Relaxed crystal structures

Zn2CrTa2O8 (P-1), relaxed in r2SCAN+U:
{"group": "P-1", "cell": {"a": 5.205, "b": 5.946, "c": 9.985, "alpha": 104.79, "beta": 90.94, "gamma": 91.24}, "sites": [["Zn", "2i", 0.2379, 0.0677, 0.4398], ["Zn", "2i", 0.2652, 0.6269, 0.5581], ["Cr", "2i", 0.248, 0.8578, 0.0029], ["Ta", "2i", 0.2292, 0.4708, 0.234], ["Ta", "2i", 0.2666, 0.2133, 0.7645], ["O", "2i", 0.0671, 0.7085, 0.1455], ["O", "2i", 0.067, 0.4137, 0.6388], ["O", "2i", 0.0687, 0.2149, 0.1204], ["O", "2i", 0.1347, 0.9452, 0.6128], ["O", "2i", 0.3624, 0.3454, 0.3869], ["O", "2i", 0.414, 0.052, 0.882], ["O", "2i", 0.4365, 0.7923, 0.3644], ["O", "2i", 0.4427, 0.5153, 0.8539]]}

CrTaO4 (Pmc21), relaxed in r2SCAN+U:
{"group": "Pmc2_1", "cell": {"a": 3.063, "b": 4.809, "c": 9.705}, "sites": [["Cr", "2a", 0, 0.7306, 0.135], ["Ta", "2b", 0.5, 0.7767, 0.8622], ["O", "2a", 0, 0.4373, 0.2801], ["O", "2b", 0.5, 0.067, 0.7259], ["O", "2a", 0, 0.959, 0.9599], ["O", "2b", 0.5, 0.5616, 0.0375]]}

CrTaO4 (P2/m), relaxed in r2SCAN+U:
{"group": "P2/m", "cell": {"a": 4.73, "b": 3.071, "c": 9.786, "beta": 89.86}, "sites": [["Cr", "1a", 0, 0, 0], ["Cr", "1g", 0.5, 0, 0.5], ["Ta", "2n", 0.5086, 0.5, 0.2295], ["O", "2n", 0.8024, 0.5, 0.0891], ["O", "2m", 0.2929, 0, 0.1466], ["O", "2n", 0.3125, 0.5, 0.4058], ["O", "2m", 0.7062, 0, 0.3189]]}

CrTaO4 (P42/n), relaxed in r2SCAN+U:
{"group": "P4_2/n", "origin": 2, "cell": {"a": 10.383, "c": 6.018}, "sites": [["Ta", "8g", 0.1093, 0.4243, 0.8834], ["Cr", "8g", 0.0994, 0.4193, 0.3755], ["O", "8g", 0.9072, 0.455, 0.8756], ["O", "8g", 0.9108, 0.4592, 0.3716], ["O", "8g", 0.2939, 0.4157, 0.869], ["O", "8g", 0.2923, 0.4084, 0.3874]]}

CrTaO4 (P2/m), relaxed in r2SCAN+U:
{"group": "P2/m", "cell": {"a": 4.676, "b": 3.067, "c": 14.397, "beta": 89.81}, "sites": [["Ta", "1e", 0.5, 0.5, 0], ["Cr", "2m", 0.0078, 0, 0.1591], ["Ta", "2n", 0.5157, 0.5, 0.3162], ["Cr", "1g", 0.5, 0, 0.5], ["O", "2m", 0.6965, 0, 0.062], ["O", "2n", 0.2027, 0.5, 0.0969], ["O", "2n", 0.8123, 0.5, 0.2209], ["O", "2m", 0.3008, 0, 0.2586], ["O", "2n", 0.3124, 0.5, 0.4353], ["O", "2m", 0.7134, 0, 0.3776]]}

CrTaO4 (P2/m), relaxed in r2SCAN+U:
{"group": "P2/m", "cell": {"a": 4.695, "b": 3.068, "c": 24.183, "beta": 89.79}, "sites": [["Ta", "1e", 0.5, 0.5, 0], ["Cr", "2m", 0.0076, 0, 0.0944], ["Ta", "2n", 0.5157, 0.5, 0.1877], ["Cr", "2m", 0.5021, 0, 0.2971], ["Ta", "2n", 0.4921, 0.5, 0.4066], ["Cr", "1c", 0, 0, 0.5], ["O", "2m", 0.6955, 0, 0.0369], ["O", "2n", 0.2022, 0.5, 0.0574], ["O", "2n", 0.8126, 0.5, 0.1312], ["O", "2m", 0.301, 0, 0.1535], ["O", "2n", 0.3144, 0.5, 0.2587], ["O", "2m", 0.7128, 0, 0.2241], ["O", "2n", 0.1988, 0.5, 0.4639], ["O", "2m", 0.7087, 0, 0.4402], ["O", "2n", 0.6906, 0.5, 0.3353], ["O", "2m", 0.293, 0, 0.3704]]}

CrTaO4 (Cmmm), relaxed in r2SCAN+U:
{"group": "Cmmm", "cell": {"a": 6.583, "b": 6.471, "c": 3.06}, "sites": [["Cr", "2a", 0, 0, 0], ["Ta", "2c", 0.5, 0, 0.5], ["O", "4g", 0.3051, 0, 0], ["O", "4j", 0, 0.1968, 0.5]]}

CrTaO4 (Imma), relaxed in r2SCAN+U:
{"group": "Imma", "cell": {"a": 6.462, "b": 6.126, "c": 6.516}, "sites": [["Cr", "4a", 0, 0, 0], ["Ta", "4e", 0, 0.25, 0.5325], ["O", "8h", 0, 0.02, 0.3065], ["O", "8i", 0.1958, 0.25, -0.0213]]}

CrTaO4 (P2/m), relaxed in r2SCAN+U:
{"group": "P2/m", "cell": {"a": 4.652, "b": 3.065, "c": 28.84, "beta": 89.83}, "sites": [["Ta", "1e", 0.5, 0.5, 0], ["Cr", "2m", 0.0071, 0, 0.0795], ["Ta", "2n", 0.5148, 0.5, 0.159], ["Cr", "2m", 0.0221, 0, 0.2387], ["Ta", "2n", 0.5301, 0.5, 0.3175], ["Cr", "2m", 0.5134, 0, 0.4092], ["Ta", "1h", 0.5, 0.5, 0.5], ["O", "2m", 0.6953, 0, 0.0313], ["O", "2n", 0.1997, 0.5, 0.048], ["O", "2n", 0.8142, 0.5, 0.111], ["O", "2m", 0.3178, 0, 0.1278], ["O", "2m", 0.7109, 0, 0.1901], ["O", "2n", 0.2171, 0.5, 0.2076], ["O", "2n", 0.8262, 0.5, 0.2697], ["O", "2m", 0.3144, 0, 0.2887], ["O", "2m", 0.7287, 0, 0.3482], ["O", "2n", 0.3254, 0.5, 0.3769], ["O", "2n", 0.7089, 0.5, 0.4409], ["O", "2m", 0.2897, 0, 0.4703]]}

CrTaO4 (P2/m), relaxed in r2SCAN+U:
{"group": "P2/m", "cell": {"a": 4.656, "b": 3.065, "c": 19.014, "beta": 89.6}, "sites": [["Cr", "1a", 0, 0, 0], ["Ta", "2n", 0.5056, 0.5, 0.1206], ["Cr", "2m", 0.011, 0, 0.2414], ["Ta", "2n", 0.5171, 0.5, 0.3608], ["Cr", "1g", 0.5, 0, 0.5], ["O", "2n", 0.8062, 0.5, 0.0477], ["O", "2m", 0.3096, 0, 0.0733], ["O", "2m", 0.701, 0, 0.1676], ["O", "2n", 0.2069, 0.5, 0.1942], ["O", "2n", 0.8143, 0.5, 0.2883], ["O", "2m", 0.3021, 0, 0.3171], ["O", "2m", 0.7154, 0, 0.4072], ["O", "2n", 0.3119, 0.5, 0.4511]]}

CrTaO4 (P2/c), relaxed in r2SCAN+U:
{"group": "P2/c", "cell": {"a": 4.584, "b": 5.579, "c": 5.015, "beta": 90.54}, "sites": [["Cr", "2e", 0, 0.149, 0.25], ["Ta", "2f", 0.5, 0.6739, 0.25], ["O", "4g", 0.2292, 0.1139, 0.9174], ["O", "4g", 0.2733, 0.3856, 0.4204]]}
